Relaxed structures: P-4m2 InGaP2(100) [zincblende (110)] on Pnma YScO3(001)

2 cells of InGaP2(100) on 1 of YScO3(001), with [001] along [100]; the film is strained by +0.1% and −1.0% in the plane and +0.3% along its normal. The learned potential PET-MAD placed the film on the substrate, for up to three pairs of terminations. DFT then relaxed up to 6 Å on each side of the interface, with the rest of the substrate held and the rest of the film rigid, and the same atoms of each slab alone.

The interface (12 Ga, 12 In, 42 O, 24 P, 14 Sc and 14 Y atoms), relaxed in r2SCAN+rVV10:
118
Lattice="5.7148 0 0 0 7.8883 0 0 0 56" pbc="T T F"
O 2.09 3.762 7.146
O 2.092 0.181 7.15
O 0.326 5.915 7.415
Y 3.076 1.974 7.887
Sc 0.224 3.983 7.931
Y 2.609 5.918 7.918
Sc 0.224 7.848 7.936
O 5.346 1.972 8.182
O 4.062 4.486 9.003
O 4.067 7.343 9.005
O 1.082 4.363 9.694
O 1.086 7.458 9.693
O 2.532 1.971 9.961
Y 5.357 5.912 10.472
Sc 2.9 3.961 10.638
Sc 2.902 7.87 10.639
Y 0.382 1.973 10.749
O 3.196 5.916 11.34
O 4.611 0.572 11.678
O 4.612 3.376 11.678
O 1.756 0.532 12.31
O 1.756 3.413 12.31
O 0.326 5.916 12.634
Y 3.221 1.972 13.233
Sc 0 0 13.336
Sc 0 3.944 13.336
Y 2.494 5.916 13.438
O 5.389 1.972 14.038
O 3.959 4.476 14.361
O 3.959 7.357 14.361
O 1.102 4.476 15.019
O 1.102 7.357 15.019
O 2.531 1.972 15.342
Y 5.351 5.916 15.942
Sc 2.857 0 16.044
Sc 2.857 3.944 16.044
Y 0.364 1.972 16.147
O 3.183 5.916 16.746
O 4.613 0.532 17.07
O 4.613 3.413 17.07
O 1.756 0.532 17.727
O 1.756 3.413 17.727
O 0.326 5.916 18.051
Y 3.221 1.972 18.65
Sc 0 0 18.753
Sc 0 3.944 18.753
Y 2.494 5.916 18.855
O 5.389 1.972 19.455
O 3.959 4.476 19.778
O 3.959 7.357 19.778
O 1.131 4.489 20.407
O 1.13 7.345 20.408
O 2.525 1.971 20.818
Sc 2.851 0.002 21.423
Sc 2.851 3.942 21.423
Y 5.356 5.916 21.375
Y 0.325 1.971 21.633
O 3.15 5.916 22.066
O 4.715 0.289 22.363
O 4.715 3.653 22.361
O 1.779 0.442 23.208
O 1.776 3.497 23.204
O 0.343 5.916 23.562
Sc 5.635 3.935 24.149
Y 2.615 5.92 24.118
Sc 5.635 0.008 24.151
Y 3.103 1.972 24.195
O 5.292 1.972 24.313
O 3.81 4.217 25.133
O 3.811 7.617 25.136
P 1.77 1.974 26.635
P 1.51 5.919 26.701
Ga 2.987 4.038 26.859
Ga 2.987 7.798 26.861
In 0.228 1.975 28.632
P 4.377 0.004 28.764
P 4.376 3.945 28.763
In 0.185 5.918 28.808
Ga 3.065 0.025 30.741
P 1.72 1.974 30.697
Ga 3.065 3.923 30.741
P 1.78 5.918 30.746
P 4.369 0.005 32.729
In 0.216 1.974 32.73
P 4.369 3.949 32.729
In 0.216 5.918 32.73
P 1.757 1.964 34.728
Ga 3.071 3.937 34.727
P 1.757 5.908 34.728
Ga 3.071 7.881 34.727
P 4.369 0.005 36.725
In 0.216 1.974 36.726
P 4.369 3.949 36.725
In 0.216 5.918 36.726
P 1.757 1.964 38.724
Ga 3.071 3.937 38.723
P 1.757 5.908 38.724
Ga 3.071 7.881 38.723
P 4.369 0.005 40.721
In 0.216 1.974 40.723
P 4.369 3.949 40.721
In 0.216 5.918 40.723
P 1.757 1.964 42.72
Ga 3.071 3.937 42.719
P 1.757 5.908 42.72
Ga 3.071 7.881 42.719
In 0.205 1.968 44.692
P 4.344 3.94 44.724
In 0.205 5.912 44.692
P 4.344 7.884 44.724
P 1.741 1.966 46.729
P 1.741 5.91 46.729
Ga 3.064 3.938 46.76
Ga 3.064 7.883 46.76
In 5.529 1.966 48.31
In 5.529 5.91 48.31
P 4.158 3.938 48.878
P 4.158 7.882 48.878

The strained slab of P-4m2 InGaP2(100) [zincblende (110)] alone (12 Ga, 12 In and 24 P atoms), relaxed in r2SCAN+rVV10:
48
Lattice="5.7148 0 0 0 7.8883 0 0 0 35.84" pbc="T T F"
P 1.659 1.973 6.703
P 1.66 5.917 6.703
Ga 2.701 0.001 7.427
Ga 2.701 3.945 7.427
In 0.244 1.974 8.843
In 0.244 5.918 8.843
P 4.396 0.002 9.033
P 4.396 3.946 9.033
P 1.734 1.974 10.936
P 1.734 5.918 10.936
Ga 3.061 0.002 11.01
Ga 3.061 3.946 11.01
P 4.375 0.004 12.972
In 0.223 1.973 12.973
P 4.375 3.948 12.972
In 0.223 5.917 12.973
P 1.764 1.963 14.971
Ga 3.078 3.936 14.97
P 1.764 5.907 14.971
Ga 3.078 7.88 14.97
P 4.375 0.004 16.968
In 0.223 1.973 16.97
P 4.375 3.948 16.968
In 0.223 5.917 16.97
P 1.764 1.963 18.967
Ga 3.078 3.936 18.966
P 1.764 5.907 18.967
Ga 3.078 7.88 18.966
P 4.375 0.004 20.964
In 0.223 1.973 20.966
P 4.375 3.948 20.964
In 0.223 5.917 20.966
P 1.764 1.963 22.963
Ga 3.078 3.936 22.962
P 1.764 5.907 22.963
Ga 3.078 7.88 22.962
In 0.212 1.967 24.935
In 0.212 5.911 24.935
P 4.35 3.939 24.968
P 4.35 7.883 24.968
P 1.747 1.965 26.973
Ga 3.071 3.937 27.003
P 1.747 5.909 26.973
Ga 3.071 7.881 27.003
In 5.535 1.965 28.553
In 5.535 5.909 28.553
P 4.165 3.937 29.121
P 4.165 7.881 29.121

The interface (12 Ga, 12 In, 42 O, 24 P, 14 Sc and 14 Y atoms), relaxed in r2SCAN+rVV10:
118
Lattice="5.7148 0 0 0 7.8883 0 0 0 56" pbc="T T F"
O 2.092 0.181 7.004
O 2.09 3.762 7
O 0.326 5.915 7.269
Y 3.076 1.974 7.741
Sc 0.224 3.983 7.785
Y 2.609 5.918 7.772
Sc 0.224 7.848 7.79
O 5.346 1.972 8.036
O 4.062 4.486 8.857
O 4.067 7.343 8.859
O 1.082 4.363 9.547
O 1.086 7.458 9.547
O 2.532 1.971 9.815
Y 5.357 5.912 10.326
Sc 2.9 3.961 10.492
Sc 2.902 7.87 10.493
Y 0.382 1.973 10.602
O 3.196 5.916 11.194
O 4.611 0.572 11.532
O 4.612 3.376 11.531
O 1.756 0.532 12.164
O 1.756 3.413 12.164
O 0.326 5.916 12.488
Y 3.221 1.972 13.087
Sc 0 0 13.19
Sc 0 3.944 13.19
Y 2.494 5.916 13.292
O 5.389 1.972 13.892
O 3.959 4.476 14.215
O 3.959 7.357 14.215
O 1.102 4.476 14.873
O 1.102 7.357 14.873
O 2.531 1.972 15.196
Y 5.351 5.916 15.796
Sc 2.857 0 15.898
Sc 2.857 3.944 15.898
Y 0.364 1.972 16.001
O 3.183 5.916 16.6
O 4.613 0.532 16.923
O 4.613 3.413 16.923
O 1.756 0.532 17.581
O 1.756 3.413 17.581
O 0.326 5.916 17.904
Y 3.221 1.972 18.504
Sc 0 0 18.607
Sc 0 3.944 18.607
Y 2.494 5.916 18.709
O 5.389 1.972 19.309
O 3.959 4.476 19.632
O 3.959 7.357 19.632
O 1.144 4.491 20.258
O 1.142 7.342 20.259
O 2.533 1.971 20.665
Y 5.351 5.915 21.219
Sc 2.854 0.004 21.292
Sc 2.854 3.938 21.291
Y 0.343 1.969 21.46
O 3.15 5.915 21.965
O 4.749 0.269 22.157
O 4.75 3.671 22.155
O 1.753 0.481 23.062
O 1.756 3.463 23.066
O 0.343 5.914 23.459
Sc 5.578 0.013 23.951
Sc 5.578 3.926 23.951
Y 2.565 5.909 24.006
Y 3.017 1.969 24.18
O 5.219 1.969 24.191
O 3.771 4.218 24.91
O 3.77 7.604 24.907
P 1.676 1.962 26.712
P 1.445 5.906 26.748
In 3.118 7.781 26.948
In 3.118 4.032 26.95
Ga 0.44 1.96 28.725
P 4.827 3.932 28.773
Ga 0.404 5.905 28.831
P 4.826 7.877 28.772
In 3.273 0.007 30.771
P 1.688 1.96 30.766
In 3.273 3.913 30.771
P 1.728 5.904 30.795
Ga 0.41 1.959 32.772
P 4.81 3.93 32.773
Ga 0.41 5.903 32.772
P 4.81 7.874 32.773
P 1.707 1.971 34.77
In 3.27 3.94 34.772
P 1.707 5.915 34.77
In 3.27 7.885 34.772
Ga 0.41 1.959 36.768
P 4.81 3.93 36.769
Ga 0.41 5.903 36.768
P 4.81 7.874 36.769
P 1.707 1.971 38.766
In 3.27 3.94 38.768
P 1.707 5.915 38.766
In 3.27 7.885 38.768
Ga 0.41 1.959 40.764
P 4.81 3.93 40.765
Ga 0.41 5.903 40.764
P 4.81 7.874 40.765
P 1.707 1.971 42.762
In 3.27 3.94 42.764
P 1.707 5.915 42.762
In 3.27 7.885 42.764
Ga 0.391 1.97 44.722
Ga 0.391 5.914 44.722
P 4.782 3.941 44.791
P 4.782 7.886 44.791
P 1.723 1.969 46.7
P 1.723 5.913 46.7
In 3.284 3.941 46.881
In 3.284 7.886 46.881
Ga 0.049 1.968 48.321
Ga 0.049 5.912 48.321
P 4.709 3.939 49.022
P 4.709 7.883 49.022

The strained slab of P-4m2 InGaP2(100) [zincblende (110)] alone (12 Ga, 12 In and 24 P atoms), relaxed in r2SCAN+rVV10:
48
Lattice="5.7148 0 0 0 7.8883 0 0 0 35.84" pbc="T T F"
P 1.501 1.954 6.716
P 1.501 5.899 6.716
In 2.878 3.926 7.278
In 2.878 7.871 7.278
Ga 0.42 1.955 8.825
Ga 0.42 5.899 8.825
P 4.805 3.927 8.861
P 4.805 7.871 8.861
P 1.687 1.955 10.87
In 3.261 3.927 10.891
P 1.687 5.9 10.87
In 3.261 7.872 10.891
Ga 0.41 1.953 12.874
P 4.81 3.924 12.876
Ga 0.41 5.898 12.874
P 4.81 7.868 12.876
P 1.707 1.965 14.873
In 3.27 3.935 14.874
P 1.707 5.909 14.873
In 3.27 7.879 14.874
Ga 0.41 1.953 16.87
P 4.81 3.924 16.872
Ga 0.41 5.898 16.87
P 4.81 7.868 16.872
P 1.707 1.965 18.869
In 3.27 3.935 18.87
P 1.707 5.909 18.869
In 3.27 7.879 18.87
Ga 0.41 1.953 20.867
P 4.81 3.924 20.868
Ga 0.41 5.898 20.867
P 4.81 7.868 20.868
P 1.707 1.965 22.865
In 3.27 3.935 22.866
P 1.707 5.909 22.865
In 3.27 7.879 22.866
Ga 0.391 1.964 24.825
Ga 0.391 5.908 24.825
P 4.782 3.936 24.894
P 4.782 7.88 24.894
P 1.723 1.963 26.802
P 1.723 5.908 26.802
In 3.284 3.936 26.984
In 3.284 7.88 26.984
Ga 0.049 1.962 28.423
Ga 0.049 5.907 28.423
P 4.71 3.933 29.124
P 4.71 7.877 29.124
